Relaxed structures from a DFT study of gaseous InMe(OMe); name: methoxo(methyl)indium

They can include metastable forms and fragments. An ion may have rearranged or come apart. Learned potentials proposed many of the starting structures.

The neutral form of InMe(OMe) (2 C, 6 H, 1 In and 1 O atoms, doublet), relaxed in ωB97X-D3(BJ):
10
pbc="F F F"
In -0.136 0.903 0.709
C -1.275 1.973 -0.823
H -2.279 2.179 -0.454
H -0.772 2.91 -1.065
H -1.312 1.32 -1.696
C 1.177 -1.882 0.691
O 0.439 -0.89 0.026
H 0.578 -2.795 0.804
H 1.507 -1.577 1.695
H 2.074 -2.14 0.114

The cation of InMe(OMe) (2 C, 6 H, 1 In and 1 O atoms, charge +1, singlet), relaxed in ωB97X-D3(BJ):
10
pbc="F F F"
In -0.489 0.301 0.22
C -1.583 2.062 0.305
H -2.39 1.92 1.025
H -0.918 2.863 0.625
H -1.984 2.265 -0.687
C 1.534 -1.895 -0.335
O 0.341 -1.387 0.295
H 2.411 -1.315 -0.041
H 1.43 -1.895 -1.422
H 1.648 -2.92 0.015

The anion of InMe(OMe) (2 C, 6 H, 1 In and 1 O atoms, charge -1, singlet), relaxed in ωB97X-D3(BJ):
10
pbc="F F F"
In 0.445 -1.248 1.615
C 1.114 -1.143 -0.574
H 1.779 -1.983 -0.813
H 0.256 -1.174 -1.259
H 1.659 -0.21 -0.774
C -1.05 1.159 0.341
O -0.85 0.442 1.507
H -0.112 1.519 -0.123
H -1.57 0.581 -0.447
H -1.671 2.057 0.528
